Relaxed structures from a DFT study of Si at the coincidence interface of Ir(111) with Ta-terminated WC-type TaN(0001)

They can include metastable forms and reference structures, such as a clean host or a free molecule. Learned potentials proposed many of the starting structures, and made any amorphous part.

A periodic cell (Ir95N39SiTa52), relaxed in r2SCAN with the first 42 atoms held:
187
Lattice="10.8748 0 0 -5.4374 9.4178 0 -5.4374 3.1393 24.319" pbc="T T T"
N 0.795 2.905 20.418
N 3.692 3.577 20.423
N -1.303 5.081 20.423
N 1.629 5.771 20.401
N -6.347 6.482 20.418
N -0.437 7.926 20.418
N 2.497 8.655 20.423
N -4.267 4.31 20.462
N -3.405 7.219 20.454
N -5.475 9.406 20.454
N -2.546 10.105 20.454
N 0.405 10.814 20.462
N -7.564 11.607 20.462
Ta 5.283 3.018 21.908
Ta -2.583 3.983 21.908
Ta 0.355 4.648 21.879
Ta 3.238 5.229 21.879
Ta -4.751 5.972 21.906
Ta -1.693 6.804 21.905
Ta 1.294 7.435 21.879
Ta -6.691 8.131 21.905
Ta -3.809 8.91 21.89
Ta -0.793 9.563 21.906
Ta -8.689 10.312 21.908
Ta -5.882 11.196 21.906
Ta -3.043 11.796 21.905
Ir 1.629 5.771 24.042
Ir 0.355 3.316 24.122
Ir 3.125 3.526 24.098
Ir -1.063 5.597 24.098
Ir -6.483 5.896 24.122
Ir -5.123 8.137 24.125
Ir 0.139 8.101 24.122
Ir -8.05 8.189 24.098
Ir -2.482 8.158 24.125
Ir -3.821 10.435 24.125
Ir -3.694 5.772 24.177
Ir -6.584 10.38 24.177
Ir -1.148 10.579 24.177
Ir -2.432 3.304 24.312
Ir -5.079 3.487 24.312
Ir -9.352 10.521 24.312
Ir 3.034 1.798 2.135
Ir 5.737 1.819 2.093
Ir 0.285 1.892 2.146
Ir 8.432 1.876 2.093
Ir -1.118 4.215 2.102
Ir 1.651 4.203 2.091
Ir 4.351 4.163 2.097
Ir 7.038 4.186 2.096
Ir -2.501 6.537 2.131
Ir 0.257 6.535 2.09
Ir 5.657 6.537 2.136
Ir 2.982 6.57 2.085
Ir -1.05 8.864 2.138
Ir 1.659 8.921 2.103
Ir 4.366 8.959 2.129
Ir -3.805 8.904 2.201
Ir 4.363 1.044 4.32
Ir 7.084 1.045 4.312
Ir -1.074 1.079 4.318
Ir -2.447 3.421 4.315
Ir 0.279 3.438 4.322
Ir 2.985 3.413 4.32
Ir 5.699 3.398 4.313
Ir -3.824 5.757 4.33
Ir -1.081 5.771 4.327
Ir 1.634 5.761 4.301
Ir 4.328 5.755 4.321
Ir 0.295 8.108 4.328
Ir 2.992 8.114 4.323
Ir 1.639 1.066 4.359
Ir -5.175 8.111 4.359
Ir -2.432 8.111 4.361
Ir -1.086 2.613 6.522
Ir 4.329 2.635 6.515
Ir 7.072 2.624 6.504
Ir -2.412 4.985 6.536
Ir 5.716 4.978 6.533
Ir -5.168 9.683 6.54
Ir 2.995 9.665 6.517
Ir 1.618 2.643 6.558
Ir 0.285 4.983 6.565
Ir 2.98 4.988 6.558
Ir -3.788 7.331 6.553
Ir -1.055 7.341 6.564
Ir 1.635 7.344 6.593
Ir 4.346 7.312 6.553
Ir -2.438 9.697 6.551
Ir 0.288 9.69 6.561
Ir 8.418 1.763 8.681
Ir 2.965 1.851 8.745
Ir 5.646 1.912 8.683
Ir 7.125 4.193 8.706
Si 1.598 8.829 8.7
Ir 4.369 8.856 8.739
Ir 0.252 1.792 8.761
Ir -1.065 4.138 8.761
Ir 1.642 4.2 8.796
Ir 4.368 4.228 8.754
Ir 5.756 6.542 8.771
Ir -2.416 6.563 8.756
Ir 0.266 6.554 8.815
Ir 2.997 6.559 8.801
Ir -3.801 8.899 8.751
Ir -1.079 8.938 8.786
Ir 1.517 10.359 10.743
Ir -2.434 3.255 10.903
Ir 5.781 3.444 10.881
Ir -3.697 5.708 11.008
Ir -2.473 8.152 11.048
Ir -6.64 10.342 10.995
Ir -1.115 10.561 11.013
Ir 0.338 3.328 11.061
Ir 3.079 3.492 11.073
Ir -1.061 5.575 11.097
Ir 4.376 5.809 11.053
Ir -5.148 8.071 11.07
Ir 2.835 8.102 11.074
Ir -3.859 10.434 11.051
Ir 1.616 5.745 11.194
Ir 0.111 8.005 11.167
Ta 2.17 10.337 13.24
Ta -0.472 1.776 13.276
Ta 2.384 2.373 13.289
Ta 5.275 3.042 13.287
Ta -2.588 3.988 13.286
Ta 0.339 4.645 13.329
Ta 3.24 5.225 13.327
Ta -4.744 5.992 13.288
Ta -1.686 6.817 13.287
Ta 1.307 7.445 13.341
Ta 4.17 8.154 13.283
Ta -3.815 8.912 13.285
Ta -0.805 9.593 13.302
N -2.133 2.194 14.728
N -4.271 4.326 14.734
N -3.408 7.228 14.734
N -5.482 9.412 14.73
N -2.555 10.109 14.737
N 0.387 10.827 14.736
N 0.784 2.902 14.775
N 3.682 3.583 14.779
N -1.309 5.085 14.777
N 1.623 5.772 14.802
N 4.524 6.491 14.775
N -0.44 7.933 14.781
N 2.491 8.682 14.766
Ta 2.052 10.374 16.147
Ta 2.46 2.387 16.165
Ta 5.385 3.11 16.159
Ta -2.569 3.853 16.158
Ta 0.364 4.574 16.178
Ta 3.293 5.288 16.178
Ta -4.662 6.015 16.161
Ta -1.728 6.745 16.165
Ta 1.214 7.47 16.181
Ta -6.737 8.2 16.161
Ta -3.814 8.915 16.154
Ta -0.876 9.633 16.166
Ta -5.904 11.101 16.157
N 0.788 2.875 17.597
N 3.719 3.587 17.599
N -4.239 4.321 17.598
N -1.318 5.055 17.599
N 1.625 5.775 17.601
N -6.321 6.502 17.597
N -3.402 7.223 17.596
N -0.467 7.948 17.599
N 2.473 8.686 17.595
N -5.483 9.405 17.594
N -2.553 10.114 17.597
N 0.381 10.842 17.597
N -7.578 11.579 17.594
Ta 5.39 3.105 19.037
Ta -2.566 3.849 19.036
Ta 0.367 4.572 19.022
Ta 3.297 5.283 19.022
Ta -4.659 6.01 19.032
Ta -1.727 6.741 19.03
Ta 1.217 7.465 19.022
Ta -6.733 8.194 19.029
Ta -3.811 8.912 19.032
Ta -0.873 9.629 19.033
Ta -8.818 10.367 19.034
Ta -5.9 11.099 19.031
Ta -2.972 11.802 19.03

A periodic cell (Ir95N39SiTa52), relaxed in r2SCAN with the first 42 atoms held:
187
Lattice="10.8748 0 0 -5.4374 9.4178 0 -5.4374 3.1393 24.319" pbc="T T T"
N 0.795 2.905 20.418
N 3.692 3.577 20.423
N -1.303 5.081 20.423
N 1.629 5.771 20.401
N -6.347 6.482 20.418
N -0.437 7.926 20.418
N 2.497 8.655 20.423
N -4.267 4.31 20.462
N -3.405 7.219 20.454
N -5.475 9.406 20.454
N -2.546 10.105 20.454
N 0.405 10.814 20.462
N -7.564 11.607 20.462
Ta 5.283 3.018 21.908
Ta -2.583 3.983 21.908
Ta 0.355 4.648 21.879
Ta 3.238 5.229 21.879
Ta -4.751 5.972 21.906
Ta -1.693 6.804 21.905
Ta 1.294 7.435 21.879
Ta -6.691 8.131 21.905
Ta -3.809 8.91 21.89
Ta -0.793 9.563 21.906
Ta -8.689 10.312 21.908
Ta -5.882 11.196 21.906
Ta -3.043 11.796 21.905
Ir 1.629 5.771 24.042
Ir 0.355 3.316 24.122
Ir 3.125 3.526 24.098
Ir -1.063 5.597 24.098
Ir -6.483 5.896 24.122
Ir -5.123 8.137 24.125
Ir 0.139 8.101 24.122
Ir -8.05 8.189 24.098
Ir -2.482 8.158 24.125
Ir -3.821 10.435 24.125
Ir -3.694 5.772 24.177
Ir -6.584 10.38 24.177
Ir -1.148 10.579 24.177
Ir -2.432 3.304 24.312
Ir -5.079 3.487 24.312
Ir -9.352 10.521 24.312
Ir 3.03 1.804 2.132
Ir 5.735 1.823 2.101
Ir 0.288 1.895 2.136
Ir 8.433 1.876 2.095
Ir -1.12 4.214 2.109
Ir 1.658 4.194 2.092
Ir 4.351 4.165 2.1
Ir 7.036 4.188 2.097
Ir -2.504 6.542 2.131
Ir 0.259 6.541 2.093
Ir 5.657 6.541 2.138
Ir 2.982 6.574 2.088
Ir -1.052 8.87 2.137
Ir 1.66 8.926 2.099
Ir 4.366 8.961 2.131
Ir -3.806 8.909 2.202
Ir 4.369 1.044 4.336
Ir -1.084 1.079 4.332
Ir 7.079 1.054 4.314
Ir -2.443 3.429 4.306
Ir 0.277 3.433 4.323
Ir 2.982 3.416 4.318
Ir 5.697 3.398 4.316
Ir -3.826 5.758 4.331
Ir -1.082 5.773 4.322
Ir 1.631 5.764 4.305
Ir 4.328 5.754 4.322
Ir 0.289 8.099 4.311
Ir 2.99 8.116 4.324
Ir 1.638 1.072 4.36
Ir -5.177 8.118 4.357
Ir -2.436 8.116 4.361
Ir -1.093 2.625 6.527
Ir 7.068 2.625 6.523
Ir -2.419 4.986 6.523
Ir 5.715 4.984 6.528
Ir 0.278 9.695 6.549
Ir 2.988 9.661 6.523
Ir 1.622 2.643 6.552
Ir 4.358 2.632 6.571
Ir 0.279 4.983 6.568
Ir 2.984 4.979 6.555
Ir -3.79 7.332 6.556
Ir -1.065 7.342 6.552
Ir 1.623 7.321 6.553
Ir 4.343 7.312 6.556
Ir -5.169 9.684 6.553
Ir -2.441 9.7 6.555
Si 5.636 1.87 8.632
Ir 8.416 1.79 8.684
Ir 2.945 1.852 8.749
Ir 4.348 4.245 8.743
Ir 7.124 4.223 8.691
Ir 1.612 8.861 8.736
Ir 4.354 8.868 8.75
Ir 0.242 1.802 8.771
Ir -1.068 4.156 8.755
Ir 1.644 4.19 8.793
Ir 0.255 6.547 8.794
Ir 5.753 6.55 8.774
Ir -2.424 6.567 8.757
Ir 2.989 6.556 8.797
Ir -3.8 8.908 8.759
Ir -1.094 8.976 8.78
Ir 5.751 3.424 10.796
Ir 1.485 10.501 10.799
Ir -2.451 3.296 10.885
Ir -3.716 5.717 11.024
Ir -6.62 10.379 11.008
Ir -1.138 10.58 11.036
Ir 0.332 3.35 11.054
Ir 3.088 3.516 11.093
Ir -1.057 5.624 11.084
Ir 4.364 5.855 11.066
Ir -5.136 8.091 11.056
Ir 0.18 8.101 11.059
Ir 2.84 8.146 11.096
Ir -2.453 8.154 11.07
Ir -3.865 10.448 11.071
Ir 1.62 5.764 11.182
Ta 2.169 10.322 13.242
Ta -0.457 1.774 13.284
Ta 2.399 2.375 13.294
Ta 5.293 3.03 13.261
Ta -2.58 3.984 13.284
Ta 0.344 4.647 13.324
Ta 3.238 5.226 13.323
Ta -4.74 5.998 13.295
Ta -1.703 6.803 13.295
Ta 1.29 7.447 13.325
Ta 4.181 8.149 13.293
Ta -3.818 8.914 13.289
Ta -0.813 9.579 13.299
N -2.13 2.183 14.726
N -4.264 4.326 14.731
N -3.406 7.225 14.74
N -5.48 9.413 14.736
N -2.551 10.108 14.738
N 0.386 10.822 14.727
N 0.792 2.904 14.776
N 3.694 3.582 14.769
N -1.306 5.084 14.777
N 1.625 5.776 14.796
N 4.523 6.491 14.779
N -0.442 7.932 14.78
N 2.49 8.67 14.764
Ta 2.053 10.37 16.146
Ta 2.465 2.387 16.165
Ta 5.389 3.108 16.151
Ta -2.567 3.849 16.156
Ta 0.367 4.573 16.177
Ta 3.296 5.286 16.176
Ta -4.661 6.012 16.164
Ta -1.726 6.743 16.167
Ta 1.215 7.467 16.176
Ta -6.737 8.197 16.164
Ta -3.812 8.914 16.157
Ta -0.874 9.631 16.164
Ta -5.902 11.1 16.16
N 0.791 2.875 17.597
N 3.723 3.586 17.596
N -4.238 4.319 17.596
N -1.316 5.053 17.598
N 1.627 5.774 17.598
N -6.321 6.5 17.598
N -3.401 7.222 17.597
N -0.465 7.947 17.599
N 2.473 8.684 17.595
N -5.481 9.404 17.596
N -2.551 10.114 17.597
N 0.381 10.841 17.593
N -7.577 11.578 17.593
Ta 5.391 3.104 19.035
Ta -2.565 3.848 19.036
Ta 0.368 4.571 19.021
Ta 3.298 5.282 19.021
Ta -4.659 6.009 19.032
Ta -1.726 6.74 19.031
Ta 1.217 7.464 19.021
Ta -6.732 8.193 19.029
Ta -3.81 8.912 19.033
Ta -0.872 9.628 19.032
Ta -8.818 10.366 19.034
Ta -5.899 11.098 19.031
Ta -2.971 11.802 19.029

A periodic cell (Ir96N39SiTa52), relaxed in r2SCAN with the first 42 atoms held:
188
Lattice="10.8748 0 0 -5.4374 9.4178 0 -5.4374 3.1393 24.319" pbc="T T T"
N 0.795 2.905 20.418
N 3.692 3.577 20.423
N -1.303 5.081 20.423
N 1.629 5.771 20.401
N -6.347 6.482 20.418
N -0.437 7.926 20.418
N 2.497 8.655 20.423
N -4.267 4.31 20.462
N -3.405 7.219 20.454
N -5.475 9.406 20.454
N -2.546 10.105 20.454
N 0.405 10.814 20.462
N -7.564 11.607 20.462
Ta 5.283 3.018 21.908
Ta -2.583 3.983 21.908
Ta 0.355 4.648 21.879
Ta 3.238 5.229 21.879
Ta -4.751 5.972 21.906
Ta -1.693 6.804 21.905
Ta 1.294 7.435 21.879
Ta -6.691 8.131 21.905
Ta -3.809 8.91 21.89
Ta -0.793 9.563 21.906
Ta -8.689 10.312 21.908
Ta -5.882 11.196 21.906
Ta -3.043 11.796 21.905
Ir 1.629 5.771 24.042
Ir 0.355 3.316 24.122
Ir 3.125 3.526 24.098
Ir -1.063 5.597 24.098
Ir -6.483 5.896 24.122
Ir -5.123 8.137 24.125
Ir 0.139 8.101 24.122
Ir -8.05 8.189 24.098
Ir -2.482 8.158 24.125
Ir -3.821 10.435 24.125
Ir -3.694 5.772 24.177
Ir -6.584 10.38 24.177
Ir -1.148 10.579 24.177
Ir -2.432 3.304 24.312
Ir -5.079 3.487 24.312
Ir -9.352 10.521 24.312
Ir 3.021 1.806 2.117
Ir 5.729 1.824 2.082
Ir 0.276 1.902 2.121
Ir 8.423 1.879 2.082
Ir -1.132 4.219 2.079
Ir 1.645 4.2 2.072
Ir 4.343 4.168 2.083
Ir 7.029 4.191 2.071
Ir -2.517 6.538 2.114
Ir 0.25 6.536 2.073
Ir 5.645 6.547 2.119
Ir 2.973 6.578 2.076
Ir -1.056 8.865 2.122
Ir 1.653 8.926 2.087
Ir 4.356 8.964 2.119
Ir -3.816 8.908 2.188
Ir 4.357 1.045 4.299
Ir -1.1 1.079 4.312
Ir 1.612 1.069 4.324
Ir 7.07 1.052 4.296
Ir -2.464 3.427 4.294
Ir 0.254 3.443 4.288
Ir 2.976 3.421 4.293
Ir 5.69 3.406 4.28
Ir -3.843 5.763 4.308
Ir -1.103 5.779 4.29
Ir 1.619 5.774 4.274
Ir 4.312 5.766 4.3
Ir -5.198 8.119 4.338
Ir -2.452 8.098 4.319
Ir 0.28 8.108 4.304
Ir 2.978 8.12 4.308
Ir -1.108 2.627 6.506
Ir 7.053 2.631 6.479
Ir 1.6 2.651 6.483
Ir 4.336 2.659 6.46
Ir -2.452 5 6.493
Ir 0.229 4.992 6.478
Ir 2.983 5.001 6.522
Ir 5.697 4.994 6.497
Ir -3.82 7.332 6.531
Ir -1.089 7.34 6.532
Ir 1.61 7.333 6.544
Ir 4.328 7.321 6.54
Ir -5.183 9.69 6.532
Ir -2.476 9.655 6.452
Ir 0.252 9.688 6.499
Ir 2.966 9.664 6.509
Ir 3.053 1.779 8.537
Ir 1.6 4.357 8.634
Ir 0.214 1.822 8.721
Ir 8.402 1.789 8.678
Ir 5.663 1.869 8.658
Ir -1.109 4.189 8.704
Ir 7.083 4.219 8.654
Ir -2.445 6.57 8.743
Ir -3.825 8.909 8.739
Ir -1.131 8.923 8.744
Ir 1.572 8.91 8.736
Ir 4.343 8.893 8.733
Ir 4.331 4.222 8.759
Ir 5.711 6.547 8.764
Ir 0.229 6.562 8.783
Ir 2.982 6.593 8.806
Si 2.003 2.807 10.212
Ir -2.474 3.326 10.814
Ir 5.859 3.428 10.81
Ir 1.446 10.482 10.879
Ir -3.759 5.72 11.001
Ir -5.106 8.103 10.976
Ir -6.692 10.349 11.047
Ir -1.239 10.646 11.003
Ir -1.09 5.626 11.071
Ir 0.088 8.045 11.112
Ir -2.5 8.198 11.066
Ir 2.7 8.184 11.123
Ir 1.605 5.768 11.23
Ir 4.303 6.151 11.22
Ir 0.077 3.306 11.253
Ir -4.03 10.344 11.299
Ir 3.535 3.797 11.433
Ta 2.452 2.383 13.321
Ta 5.346 3.028 13.323
Ta -2.58 3.97 13.273
Ta -4.707 5.992 13.32
Ta -1.666 6.804 13.296
Ta 4.193 8.137 13.294
Ta -0.803 9.605 13.291
Ta 2.192 10.309 13.287
Ta 0.371 4.673 13.376
Ta 3.25 5.303 13.44
Ta 1.287 7.472 13.355
Ta -3.799 8.822 13.366
Ta -5.888 11.127 13.352
N -2.112 2.175 14.761
N 0.807 2.897 14.796
N 3.72 3.587 14.809
N -4.237 4.317 14.761
N -1.292 5.076 14.782
N 4.547 6.499 14.824
N -3.38 7.205 14.788
N -0.434 7.938 14.791
N 2.502 8.671 14.793
N -5.459 9.396 14.774
N -2.529 10.103 14.756
N 0.405 10.815 14.758
N 1.629 5.791 14.851
Ta 2.478 2.385 16.183
Ta 5.404 3.105 16.181
Ta -2.553 3.845 16.168
Ta 0.379 4.571 16.201
Ta 3.31 5.288 16.224
Ta -4.643 6.006 16.189
Ta -1.713 6.737 16.181
Ta 1.224 7.472 16.2
Ta -6.724 8.194 16.185
Ta -3.797 8.91 16.189
Ta -0.863 9.629 16.174
Ta 2.064 10.368 16.172
Ta -5.887 11.095 16.188
N 0.801 2.873 17.612
N 3.731 3.58 17.617
N -4.225 4.316 17.613
N -1.308 5.05 17.609
N 1.631 5.776 17.621
N -6.308 6.501 17.62
N -3.39 7.217 17.615
N -0.459 7.948 17.609
N 2.483 8.683 17.612
N -5.473 9.401 17.615
N -2.542 10.112 17.61
N 0.388 10.838 17.61
N -7.568 11.579 17.61
Ta 5.396 3.102 19.047
Ta -2.56 3.847 19.044
Ta 0.372 4.571 19.031
Ta 3.302 5.282 19.037
Ta -4.653 6.008 19.045
Ta -1.722 6.739 19.038
Ta 1.221 7.465 19.032
Ta -6.727 8.193 19.041
Ta -3.805 8.91 19.045
Ta -0.867 9.627 19.04
Ta -8.813 10.366 19.044
Ta -5.895 11.097 19.043
Ta -2.967 11.8 19.039

A periodic cell (Ir95N39SiTa52), relaxed in r2SCAN with the first 42 atoms held:
187
Lattice="10.8748 0 0 -5.4374 9.4178 0 -5.4374 3.1393 24.319" pbc="T T T"
N 0.795 2.905 20.418
N 3.692 3.577 20.423
N -1.303 5.081 20.423
N 1.629 5.771 20.401
N -6.347 6.482 20.418
N -0.437 7.926 20.418
N 2.497 8.655 20.423
N -4.267 4.31 20.462
N -3.405 7.219 20.454
N -5.475 9.406 20.454
N -2.546 10.105 20.454
N 0.405 10.814 20.462
N -7.564 11.607 20.462
Ta 5.283 3.018 21.908
Ta -2.583 3.983 21.908
Ta 0.355 4.648 21.879
Ta 3.238 5.229 21.879
Ta -4.751 5.972 21.906
Ta -1.693 6.804 21.905
Ta 1.294 7.435 21.879
Ta -6.691 8.131 21.905
Ta -3.809 8.91 21.89
Ta -0.793 9.563 21.906
Ta -8.689 10.312 21.908
Ta -5.882 11.196 21.906
Ta -3.043 11.796 21.905
Ir 1.629 5.771 24.042
Ir 0.355 3.316 24.122
Ir 3.125 3.526 24.098
Ir -1.063 5.597 24.098
Ir -6.483 5.896 24.122
Ir -5.123 8.137 24.125
Ir 0.139 8.101 24.122
Ir -8.05 8.189 24.098
Ir -2.482 8.158 24.125
Ir -3.821 10.435 24.125
Ir -3.694 5.772 24.177
Ir -6.584 10.38 24.177
Ir -1.148 10.579 24.177
Ir -2.432 3.304 24.312
Ir -5.079 3.487 24.312
Ir -9.352 10.521 24.312
Ir 3.032 1.811 2.127
Ir 5.734 1.832 2.094
Ir 0.291 1.898 2.143
Ir 8.432 1.881 2.103
Ir -1.116 4.225 2.106
Ir 1.655 4.205 2.088
Ir 4.35 4.173 2.101
Ir 7.036 4.196 2.097
Ir -2.502 6.547 2.13
Ir 0.261 6.543 2.086
Ir 5.656 6.548 2.138
Ir 2.981 6.579 2.089
Ir -1.049 8.875 2.139
Ir 1.661 8.931 2.098
Ir 4.367 8.966 2.131
Ir -3.804 8.912 2.2
Ir -1.08 1.086 4.332
Ir 1.63 1.088 4.346
Ir 4.365 1.053 4.329
Ir 7.088 1.069 4.303
Ir -2.447 3.437 4.315
Ir 0.278 3.447 4.322
Ir 2.988 3.423 4.326
Ir 5.699 3.414 4.316
Ir -3.824 5.773 4.333
Ir -1.082 5.775 4.313
Ir 1.631 5.779 4.31
Ir 4.33 5.771 4.322
Ir 0.29 8.119 4.32
Ir 2.993 8.127 4.325
Ir -5.171 8.128 4.359
Ir -2.432 8.126 4.358
Ir -1.086 2.632 6.535
Ir 1.621 2.649 6.548
Ir 7.073 2.636 6.505
Ir 4.333 2.66 6.53
Ir -2.414 5.005 6.523
Ir 5.72 4.997 6.536
Ir -5.161 9.698 6.547
Ir 0.267 9.708 6.528
Ir 2.984 9.683 6.525
Ir 0.282 4.995 6.554
Ir 2.985 5.005 6.567
Ir -3.784 7.35 6.554
Ir 1.631 7.346 6.565
Ir 4.348 7.336 6.561
Ir -1.06 7.363 6.558
Ir -2.425 9.707 6.567
Ir 8.411 1.804 8.699
Ir 2.972 1.877 8.748
Ir 5.664 1.891 8.702
Ir -1.054 4.184 8.744
Ir 7.124 4.231 8.702
Ir -2.4 6.593 8.742
Ir 4.363 8.89 8.748
Si -1.107 8.971 8.746
Ir 0.263 1.813 8.769
Ir 1.648 4.211 8.796
Ir 4.364 4.252 8.755
Ir 0.276 6.541 8.79
Ir -5.105 6.575 8.779
Ir 2.989 6.585 8.798
Ir -3.773 8.92 8.752
Ir 1.535 8.913 8.76
Ir -2.412 3.346 10.865
Ir 5.782 3.532 10.889
Ir 1.526 10.524 10.88
Ir 0.34 3.377 11.047
Ir -3.68 5.773 11.017
Ir 0.18 8.136 11.042
Ir -6.608 10.411 10.993
Ir -1.116 10.644 11.028
Ir 3.089 3.556 11.099
Ir -1.031 5.67 11.071
Ir 4.366 5.894 11.068
Ir -5.123 8.123 11.067
Ir -2.431 8.216 11.064
Ir 2.842 8.172 11.087
Ir -3.834 10.483 11.058
Ir 1.636 5.793 11.187
Ta -0.45 1.765 13.284
Ta 2.391 2.37 13.294
Ta 5.276 3.005 13.283
Ta -2.596 3.962 13.285
Ta 0.341 4.644 13.322
Ta 3.238 5.221 13.328
Ta -4.749 5.959 13.29
Ta -1.712 6.782 13.296
Ta 1.289 7.439 13.315
Ta 4.182 8.128 13.29
Ta -3.811 8.894 13.28
Ta -0.811 9.551 13.287
Ta 2.179 10.304 13.283
N -2.127 2.176 14.734
N -4.272 4.307 14.738
N -3.415 7.212 14.736
N -5.477 9.401 14.733
N -2.55 10.097 14.733
N 0.391 10.802 14.734
N 0.79 2.898 14.777
N 3.691 3.572 14.775
N -1.311 5.072 14.773
N 1.623 5.769 14.794
N 4.525 6.478 14.78
N -0.449 7.918 14.778
N 2.49 8.647 14.772
Ta 2.464 2.378 16.164
Ta 5.387 3.096 16.159
Ta -2.568 3.84 16.159
Ta 0.366 4.565 16.176
Ta 3.295 5.277 16.178
Ta -4.663 6.002 16.163
Ta -1.73 6.733 16.165
Ta 1.213 7.457 16.175
Ta -6.735 8.187 16.164
Ta -3.814 8.906 16.154
Ta -0.876 9.62 16.161
Ta 2.053 10.358 16.158
Ta -5.902 11.091 16.161
N 0.79 2.869 17.597
N 3.721 3.579 17.598
N -4.239 4.313 17.598
N -1.317 5.046 17.598
N 1.625 5.768 17.598
N -6.321 6.493 17.598
N -3.402 7.215 17.596
N -0.467 7.94 17.597
N 2.473 8.675 17.597
N -5.481 9.398 17.595
N -2.553 10.107 17.595
N 0.38 10.832 17.597
N -7.576 11.572 17.597
Ta 5.39 3.1 19.037
Ta -2.566 3.845 19.037
Ta 0.367 4.568 19.021
Ta 3.297 5.279 19.022
Ta -4.659 6.006 19.033
Ta -1.727 6.737 19.03
Ta 1.217 7.461 19.021
Ta -6.732 8.19 19.03
Ta -3.811 8.908 19.032
Ta -0.873 9.624 19.032
Ta -8.818 10.362 19.036
Ta -5.9 11.095 19.032
Ta -2.972 11.798 19.03
